Relaxed structures from a DFT study of SiH3(NMe2) adsorbed on Si0.5Ge0.5(100), with OH on each dimer's Si and H on its Ge, on alternate sides of the row

They can include metastable forms and reference structures, such as a clean host or a free molecule. Learned potentials proposed many of the starting structures, and made any amorphous part.

A slab (C2Ge28H33NO4Si29), relaxed in r2SCAN+rVV10 with the first 32 atoms held:
97
Lattice="11.0667 0 0 0 11.0667 0 0 0 32" pbc="T T F"
H 3.598 0.842 5.015
H 9.121 0.841 5.006
H 4.704 1.916 5.021
H 10.257 1.954 5.036
H 0.807 3.582 5.037
H 6.372 3.599 5.017
H 1.93 4.685 5.029
H 7.483 4.721 5.046
H 9.133 6.326 5.044
H 3.584 6.371 5
H 4.724 7.489 5.036
H 10.237 7.505 5.044
H 0.831 9.102 5.049
H 6.342 9.119 5.042
H 1.928 10.234 5.017
H 7.467 10.225 5.018
Ge 2.767 0 5.959
Ge 8.3 0 5.959
Si 0 2.767 5.959
Ge 5.533 2.767 5.959
Ge 2.767 5.533 5.959
Si 8.3 5.533 5.959
Si 0 8.3 5.959
Si 5.533 8.3 5.959
Si 1.383 1.383 7.343
Ge 6.917 1.383 7.343
Si 4.15 4.15 7.343
Ge 9.683 4.15 7.343
Si 1.383 6.917 7.343
Si 6.917 6.917 7.343
Ge 4.15 9.683 7.343
Ge 9.683 9.683 7.343
Si 2.723 2.812 8.673
Si 0.05 5.518 8.703
Ge 5.534 5.529 8.72
Ge 2.754 8.273 8.744
Si 8.26 8.305 8.687
Si 5.547 11.052 8.714
Ge 0.003 0.035 8.762
Ge 8.333 2.736 8.787
Ge 4.117 1.394 9.985
Ge 9.669 6.907 9.99
Si 1.371 4.137 10.132
Si 6.931 4.157 10.06
Si 1.395 9.687 10.068
Si 9.719 1.39 10.222
Ge 4.162 6.912 10.221
Ge 6.907 9.67 10.161
Si 8.284 5.538 11.346
Si 2.772 11.056 11.349
Ge 5.529 2.782 11.382
Ge 11.056 8.311 11.398
Si 0.037 2.767 11.557
Ge 2.726 5.498 11.63
Si 5.543 8.303 11.624
Ge 8.342 11.055 11.63
Si 1.45 1.294 12.797
Ge 9.646 4.237 12.827
Si 6.997 6.844 12.824
Si 4.09 9.766 12.819
Ge 6.835 1.428 12.929
Si 9.762 9.606 12.93
Ge 4.216 4.088 12.977
Ge 1.287 6.967 12.979
Si 5.009 0.427 14.108
Ge 3.259 2.155 14.132
Ge 7.795 3.32 14.135
Si 6.084 5.082 14.107
Ge 8.808 7.756 14.126
Ge 2.261 8.907 14.102
Si 0.488 10.617 14.069
Si 10.528 5.991 14.193
H 3.024 5.966 15.369
O 0.044 0.005 15.607
H 2.805 2.466 15.575
H 8.192 2.986 15.585
H 8.342 8.122 15.551
H 2.701 8.628 15.55
O 5.38 10.938 15.629
O 10.76 5.412 15.694
O 5.694 5.552 15.664
H 0.59 0.685 16.011
H 6.265 6.226 16.045
H 5.978 0.419 16.146
H 0.478 5.625 16.296
Si 3.164 5.763 16.829
H 3.627 4.399 17.156
H 1.388 7.965 17.167
H 4.023 6.812 17.435
N 1.546 5.893 17.525
C 1.105 7.232 17.924
H 0.016 7.25 18.019
H 1.444 3.895 18.169
C 1.132 4.885 18.5
H 0.042 4.886 18.587
H 1.544 7.539 18.882
H 1.557 5.071 19.495

A slab (C2Ge28H33NO4Si29), relaxed in r2SCAN+rVV10 with the first 32 atoms held:
97
Lattice="11.0667 0 0 0 11.0667 0 0 0 32" pbc="T T F"
H 3.598 0.842 5.015
H 9.121 0.841 5.006
H 4.704 1.916 5.021
H 10.257 1.954 5.036
H 0.807 3.582 5.037
H 6.372 3.599 5.017
H 1.93 4.685 5.029
H 7.483 4.721 5.046
H 9.133 6.326 5.044
H 3.584 6.371 5
H 4.724 7.489 5.036
H 10.237 7.505 5.044
H 0.831 9.102 5.049
H 6.342 9.119 5.042
H 1.928 10.234 5.017
H 7.467 10.225 5.018
Ge 2.767 0 5.959
Ge 8.3 0 5.959
Si 0 2.767 5.959
Ge 5.533 2.767 5.959
Ge 2.767 5.533 5.959
Si 8.3 5.533 5.959
Si 0 8.3 5.959
Si 5.533 8.3 5.959
Si 1.383 1.383 7.343
Ge 6.917 1.383 7.343
Si 4.15 4.15 7.343
Ge 9.683 4.15 7.343
Si 1.383 6.917 7.343
Si 6.917 6.917 7.343
Ge 4.15 9.683 7.343
Ge 9.683 9.683 7.343
Si 2.726 2.808 8.673
Si 0.048 5.518 8.703
Ge 5.54 5.523 8.722
Ge 2.754 8.274 8.742
Si 8.256 8.31 8.686
Si 5.548 11.053 8.715
Ge 11.063 0.042 8.759
Ge 8.333 2.736 8.789
Ge 4.121 1.392 9.99
Ge 9.663 6.912 9.985
Si 1.369 4.131 10.127
Si 6.932 4.148 10.072
Si 1.392 9.697 10.056
Si 9.715 1.392 10.23
Ge 4.167 6.91 10.214
Ge 6.91 9.678 10.167
Si 8.284 5.544 11.347
Si 2.767 11.055 11.345
Ge 5.537 2.762 11.402
Ge 11.046 8.332 11.38
Si 0.043 2.763 11.564
Ge 2.732 5.485 11.611
Si 5.539 8.308 11.617
Ge 8.336 0.001 11.651
Si 1.462 1.292 12.809
Ge 9.644 4.235 12.828
Si 6.983 6.846 12.819
Si 4.086 9.768 12.807
Ge 1.295 6.978 12.922
Si 9.767 9.618 12.939
Ge 6.826 1.416 12.986
Ge 4.209 4.075 12.973
Ge 7.778 3.354 14.129
Si 6.05 5.102 14.112
Si 10.539 6.023 14.129
Ge 8.799 7.761 14.11
Ge 2.278 8.875 14.101
Si 0.518 10.598 14.071
Si 4.998 0.383 14.166
Ge 3.272 2.146 14.153
H 8.494 0.414 15.383
H 8.351 8.1 15.548
H 2.801 2.485 15.585
H 8.245 3.085 15.571
H 2.673 8.539 15.551
O 5.259 10.813 15.643
O 0.114 11.059 15.628
O 10.889 5.484 15.659
O 5.624 5.555 15.654
H 0.715 0.623 16.036
H 6.11 6.301 16.018
H 0.41 6.037 16.181
H 5.982 0.041 16.284
Si 8.625 0.274 16.851
H 6.779 2.458 16.999
H 9.086 9.99 17.235
H 9.499 1.338 17.408
N 7.006 0.43 17.534
C 6.517 1.782 17.813
H 5.426 1.77 17.901
H 6.952 9.558 18.345
C 6.603 10.562 18.583
H 6.936 2.186 18.744
H 5.512 10.536 18.651
H 7.001 10.846 19.567

A slab (C2Ge28H33NO4Si29), relaxed in r2SCAN+rVV10 with the first 32 atoms held:
97
Lattice="11.0667 0 0 0 11.0667 0 0 0 32" pbc="T T F"
H 3.598 0.842 5.015
H 9.121 0.841 5.006
H 4.704 1.916 5.021
H 10.257 1.954 5.036
H 0.807 3.582 5.037
H 6.372 3.599 5.017
H 1.93 4.685 5.029
H 7.483 4.721 5.046
H 9.133 6.326 5.044
H 3.584 6.371 5
H 4.724 7.489 5.036
H 10.237 7.505 5.044
H 0.831 9.102 5.049
H 6.342 9.119 5.042
H 1.928 10.234 5.017
H 7.467 10.225 5.018
Ge 2.767 0 5.959
Ge 8.3 0 5.959
Si 0 2.767 5.959
Ge 5.533 2.767 5.959
Ge 2.767 5.533 5.959
Si 8.3 5.533 5.959
Si 0 8.3 5.959
Si 5.533 8.3 5.959
Si 1.383 1.383 7.343
Ge 6.917 1.383 7.343
Si 4.15 4.15 7.343
Ge 9.683 4.15 7.343
Si 1.383 6.917 7.343
Si 6.917 6.917 7.343
Ge 4.15 9.683 7.343
Ge 9.683 9.683 7.343
Si 2.722 2.813 8.672
Si 0.049 5.518 8.703
Ge 5.533 5.53 8.72
Ge 2.754 8.274 8.744
Si 8.26 8.305 8.687
Si 5.547 11.052 8.714
Ge 0.003 0.035 8.763
Ge 8.332 2.736 8.787
Ge 4.116 1.396 9.984
Ge 9.668 6.908 9.991
Si 1.37 4.138 10.132
Si 6.931 4.158 10.06
Si 1.394 9.687 10.069
Si 9.719 1.39 10.222
Ge 4.162 6.912 10.221
Ge 6.908 9.67 10.161
Si 8.281 5.54 11.347
Si 2.771 11.059 11.347
Ge 5.529 2.783 11.382
Ge 11.056 8.311 11.4
Si 0.036 2.768 11.557
Ge 2.725 5.499 11.629
Si 5.544 8.303 11.624
Ge 8.342 11.055 11.631
Si 1.45 1.295 12.797
Ge 9.643 4.237 12.827
Si 6.995 6.844 12.829
Si 4.091 9.769 12.813
Ge 6.835 1.43 12.93
Si 9.761 9.606 12.932
Ge 4.214 4.087 12.975
Ge 1.287 6.966 12.981
Si 5.008 0.428 14.107
Ge 3.259 2.156 14.132
Ge 7.792 3.322 14.137
Si 6.077 5.082 14.111
Ge 8.809 7.756 14.129
Ge 2.265 8.91 14.096
Si 0.489 10.617 14.069
Si 10.527 5.988 14.194
H 2.986 5.999 15.395
H 2.717 8.64 15.542
O 0.049 0.001 15.609
H 2.808 2.469 15.576
H 8.191 2.987 15.587
H 8.344 8.123 15.554
O 5.378 10.937 15.627
O 10.758 5.392 15.689
O 5.674 5.546 15.666
H 0.593 0.683 16.013
H 5.974 0.417 16.145
H 6.249 6.211 16.058
H 0.449 5.64 16.311
Si 3.115 5.811 16.858
H 1.317 8.022 17.048
H 3.55 4.442 17.201
N 1.497 5.979 17.543
H 4.002 6.845 17.451
C 1.044 7.337 17.852
H 11.021 7.351 17.947
H 1.407 4.028 18.321
C 1.086 5.036 18.582
H 11.062 5.036 18.665
H 1.479 7.713 18.786
H 1.504 5.293 19.565

A slab (C2Ge28H33NO4Si29), relaxed in r2SCAN+rVV10 with the first 32 atoms held:
97
Lattice="11.0667 0 0 0 11.0667 0 0 0 32" pbc="T T F"
H 3.598 0.842 5.015
H 9.121 0.841 5.006
H 4.704 1.916 5.021
H 10.257 1.954 5.036
H 0.807 3.582 5.037
H 6.372 3.599 5.017
H 1.93 4.685 5.029
H 7.483 4.721 5.046
H 9.133 6.326 5.044
H 3.584 6.371 5
H 4.724 7.489 5.036
H 10.237 7.505 5.044
H 0.831 9.102 5.049
H 6.342 9.119 5.042
H 1.928 10.234 5.017
H 7.467 10.225 5.018
Ge 2.767 0 5.959
Ge 8.3 0 5.959
Si 0 2.767 5.959
Ge 5.533 2.767 5.959
Ge 2.767 5.533 5.959
Si 8.3 5.533 5.959
Si 0 8.3 5.959
Si 5.533 8.3 5.959
Si 1.383 1.383 7.343
Ge 6.917 1.383 7.343
Si 4.15 4.15 7.343
Ge 9.683 4.15 7.343
Si 1.383 6.917 7.343
Si 6.917 6.917 7.343
Ge 4.15 9.683 7.343
Ge 9.683 9.683 7.343
Si 2.722 2.807 8.674
Si 0.041 5.519 8.705
Ge 5.539 5.533 8.721
Ge 2.759 8.275 8.74
Si 8.255 8.303 8.691
Si 5.547 11.045 8.714
Ge 0.004 0.042 8.761
Ge 8.334 2.741 8.785
Ge 4.114 1.38 9.983
Ge 9.651 6.899 10.001
Si 1.362 4.133 10.126
Si 6.94 4.165 10.063
Si 1.407 9.698 10.058
Si 9.716 1.397 10.22
Ge 4.172 6.923 10.219
Ge 6.901 9.664 10.17
Ge 5.533 2.775 11.353
Si 8.268 5.542 11.389
Ge 11.055 8.327 11.363
Si 2.779 11.049 11.371
Si 0.032 2.767 11.567
Ge 2.732 5.494 11.594
Ge 8.338 11.061 11.622
Si 5.543 8.302 11.655
Si 1.446 1.293 12.805
Ge 6.834 1.44 12.916
Ge 4.225 4.088 12.922
Ge 9.636 4.221 12.865
Si 6.967 6.834 12.889
Ge 1.299 6.981 12.915
Si 9.771 9.616 12.902
Si 4.092 9.763 12.868
Si 4.996 0.479 14.103
Ge 3.248 2.196 14.11
Si 10.547 6.031 14.13
Ge 8.821 7.775 14.098
Ge 2.245 8.885 14.121
Si 0.482 10.612 14.072
Ge 7.761 3.329 14.159
Si 6.016 5.068 14.172
H 5.71 8.465 15.424
H 8.452 8.174 15.536
H 2.831 2.522 15.559
H 8.166 2.948 15.598
H 2.62 8.529 15.574
O 0.007 11.059 15.601
O 5.386 0.043 15.671
O 5.475 5.354 15.68
O 10.907 5.532 15.675
H 0.561 0.645 16.039
H 5.92 0.686 16.148
H 0.493 6.06 16.143
H 5.825 6.052 16.317
Si 5.827 8.653 16.89
H 6.98 9.518 17.236
H 8.202 7.115 17.395
H 4.558 9.151 17.467
N 6.106 7.068 17.613
H 7.561 5.633 18.109
C 7.449 6.721 18.077
H 4.087 6.762 18.118
C 5.079 6.538 18.51
H 5.175 5.451 18.578
H 7.649 7.117 19.082
H 5.159 6.957 19.521

A slab (Ge28H24O4Si28), relaxed in r2SCAN+rVV10 with the first 32 atoms held:
84
Lattice="11.0667 0 0 0 11.0667 0 0 0 28" pbc="T T F"
H 3.598 0.842 5.015
H 9.121 0.841 5.006
H 4.704 1.916 5.021
H 10.257 1.954 5.036
H 0.807 3.582 5.037
H 6.372 3.599 5.017
H 1.93 4.685 5.029
H 7.483 4.721 5.046
H 9.133 6.326 5.044
H 3.584 6.371 5
H 4.724 7.489 5.036
H 10.237 7.505 5.044
H 0.831 9.102 5.049
H 6.342 9.119 5.042
H 1.928 10.234 5.017
H 7.467 10.225 5.018
Ge 2.767 0 5.959
Ge 8.3 0 5.959
Si 0 2.767 5.959
Ge 5.533 2.767 5.959
Ge 2.767 5.533 5.959
Si 8.3 5.533 5.959
Si 0 8.3 5.959
Si 5.533 8.3 5.959
Si 1.383 1.383 7.343
Ge 6.917 1.383 7.343
Si 4.15 4.15 7.343
Ge 9.683 4.15 7.343
Si 1.383 6.917 7.343
Si 6.917 6.917 7.343
Ge 4.15 9.683 7.343
Ge 9.683 9.683 7.343
Si 2.723 2.809 8.674
Si 0.046 5.517 8.702
Ge 5.536 5.529 8.722
Ge 2.755 8.276 8.742
Si 8.257 8.306 8.688
Si 5.547 11.05 8.714
Ge 0.001 0.041 8.761
Ge 8.334 2.738 8.787
Ge 4.117 1.389 9.988
Ge 9.663 6.906 9.99
Si 1.363 4.131 10.129
Si 6.936 4.158 10.064
Si 1.399 9.697 10.06
Si 9.717 1.395 10.225
Ge 4.164 6.915 10.218
Ge 6.905 9.671 10.165
Ge 5.54 2.771 11.378
Si 8.28 5.543 11.36
Ge 11.056 8.323 11.376
Si 2.772 11.055 11.359
Si 0.035 2.766 11.569
Ge 2.725 5.491 11.609
Si 5.536 8.307 11.631
Ge 8.34 11.061 11.633
Si 1.448 1.289 12.812
Ge 9.64 4.238 12.848
Si 6.987 6.851 12.838
Si 4.087 9.768 12.838
Ge 6.833 1.424 12.949
Ge 4.221 4.088 12.949
Ge 1.3 6.985 12.939
Si 9.77 9.611 12.917
Si 4.985 0.455 14.131
Ge 3.252 2.178 14.131
Ge 7.771 3.333 14.148
Si 6.058 5.102 14.117
Si 10.544 6.043 14.142
Ge 8.799 7.777 14.12
Ge 2.265 8.887 14.125
Si 0.491 10.601 14.08
H 2.826 2.507 15.577
H 8.182 3.009 15.6
O 5.711 5.673 15.637
H 8.369 8.148 15.55
H 2.666 8.547 15.57
O 0.005 11.043 15.604
O 5.273 0.087 15.722
O 11.014 5.62 15.674
H 5.873 10.425 15.904
H 0.65 0.444 16.142
H 5.198 5.098 16.211
H 10.356 5.184 16.222
